Relaxed structures: R-3 La4Ti3O12(0001) on P42/mnm SnO2(101)

2 cells of La4Ti3O12(0001) on 2 of SnO2(101), with [1-210] along [10-1]; the film is strained by +3.3% and −1.1% in the plane and −0.5% along its normal. The learned potential PET-MAD placed the film on the substrate, for up to three pairs of terminations. DFT then relaxed up to 6 Å on each side of the interface, with the rest of the substrate held and the rest of the film rigid, and the same atoms of each slab alone.

The strained slab of R-3 La4Ti3O12(0001) alone (24 La, 72 O and 18 Ti atoms), relaxed in r2SCAN+rVV10:
114
Lattice="0 5.7317 0 -9.5039 0 0 0 0 38.4" pbc="T T F"
O -3.89 0.972 7.31
La -1.094 2.552 7.335
O -8.641 3.839 7.31
La -5.846 5.417 7.335
O -1.105 0.224 7.378
O -7.842 0.877 7.37
O -5.856 3.089 7.377
O -3.089 3.742 7.37
Ti -4.276 2.563 8.128
Ti -9.028 5.429 8.128
La -7.447 2.593 9.268
La -2.694 5.459 9.268
O -5.41 1.278 9.44
O -0.658 4.143 9.439
O -0.035 1.375 9.478
O -2.693 2.186 9.481
O -4.787 4.241 9.477
O -7.445 5.053 9.481
Ti -1.123 2.581 10.596
Ti -5.876 5.447 10.596
O -4.277 0.097 11.616
O -6.95 0.972 11.626
O -9.029 2.963 11.616
O -2.199 3.837 11.626
O -1.603 1.022 11.662
La -4.295 2.571 11.731
O -6.354 3.887 11.662
La -9.047 5.437 11.732
Ti -7.479 2.603 12.92
Ti -2.727 5.468 12.92
O -8.606 1.343 13.726
O -3.226 1.353 13.734
O -5.848 2.187 13.715
O -7.978 4.219 13.734
O -3.854 4.209 13.726
O -1.096 5.053 13.715
La -1.132 2.612 14.027
La -5.884 5.478 14.027
La -4.321 2.574 15.716
La -9.073 5.44 15.716
O -4.354 0.134 16.028
O -6.977 0.969 16.009
O -1.599 0.978 16.016
O -9.106 3 16.028
O -6.351 3.844 16.016
O -2.225 3.834 16.009
Ti -7.476 2.584 16.825
Ti -2.724 5.45 16.825
La -1.144 2.608 18.007
La -5.896 5.474 18.007
O -8.561 1.312 18.112
O -3.237 1.339 18.125
O -5.901 2.24 18.128
O -7.989 4.205 18.125
O -3.809 4.178 18.112
O -1.149 5.106 18.128
Ti -4.308 2.593 19.197
Ti -9.06 5.459 19.197
O -7.462 0.082 20.258
O -4.807 1.007 20.283
O -0.624 0.978 20.27
O -2.71 2.948 20.258
O -5.376 3.844 20.27
O -0.055 3.873 20.283
La -7.474 2.576 20.385
La -2.722 5.441 20.385
Ti -1.143 2.603 21.569
Ti -5.895 5.468 21.569
O -2.27 1.343 22.375
O -6.394 1.353 22.383
O -9.016 2.187 22.364
O -7.022 4.209 22.375
O -1.642 4.219 22.383
O -4.264 5.053 22.364
La -4.3 2.612 22.676
La -9.052 5.478 22.676
La -7.489 2.574 24.365
La -2.737 5.44 24.365
O -7.522 0.134 24.677
O -4.767 0.978 24.665
O -0.641 0.969 24.658
O -2.77 3 24.677
O -5.393 3.834 24.658
O -0.015 3.844 24.665
Ti -1.14 2.584 25.474
Ti -5.892 5.45 25.474
O -2.258 1.3 26.726
La -4.312 2.608 26.656
O -7.01 4.166 26.726
La -9.064 5.474 26.656
O -6.407 1.346 26.76
O -9.074 2.22 26.765
O -1.655 4.212 26.76
O -4.322 5.086 26.765
Ti -7.482 2.598 27.793
Ti -2.73 5.464 27.793
O -1.149 0.134 28.9
O -3.816 0.928 28.928
O -5.901 3 28.9
O -8.568 3.793 28.928
O -7.934 1.048 28.962
O -3.182 3.914 28.962
La -1.157 2.59 29.145
La -5.909 5.456 29.145
Ti -4.336 2.623 30.263
Ti -9.088 5.489 30.263
O -5.519 1.441 31.014
O -2.75 2.111 31.006
O -0.767 4.307 31.014
O -7.502 4.977 31.006
O -9.484 1.35 31.07
La -7.527 2.633 31.05
O -4.732 4.215 31.07
La -2.775 5.499 31.05
